Relaxed structures from a DFT study of an ordered alloy with Ga on 1 of 16 Si sites in Si (Fd-3m); neutral Si15Ga cell of symmetry F-43m, in shear on (111) along [11-2]

They can include metastable forms, forms that only their symmetry keeps from distorting, and reference structures, such as a clean host or a free molecule. Many lattices were held, and may come from another functional.

The crystal with its guest (Si15Ga), relaxed in RPBE with its shear strain held at 31.5% and its other strains free:
{"group": "Cm", "cell": {"a": 12.632, "b": 8.084, "c": 8.869, "beta": 134.47}, "sites": [["Ga", "2a", 0.4943, 0.5, 0.9939], ["Si", "2a", 0.3785, 0, 0.626], ["Si", "2a", 0.379, 0, 0.1315], ["Si", "2a", 0.3823, 0.5, 0.143], ["Si", "2a", 0.3826, 0.5, 0.6222], ["Si", "2a", 0.4899, 0, 0.9897], ["Si", "2a", 0.4937, 0, 0.4937], ["Si", "2a", 0.4989, 0.5, 0.4989], ["Si", "4b", 0.1289, 0.2583, 0.1291], ["Si", "4b", 0.1331, 0.2523, 0.6332], ["Si", "4b", 0.2441, 0.2514, 0.4941], ["Si", "4b", 0.2442, 0.2512, 0.994]]}
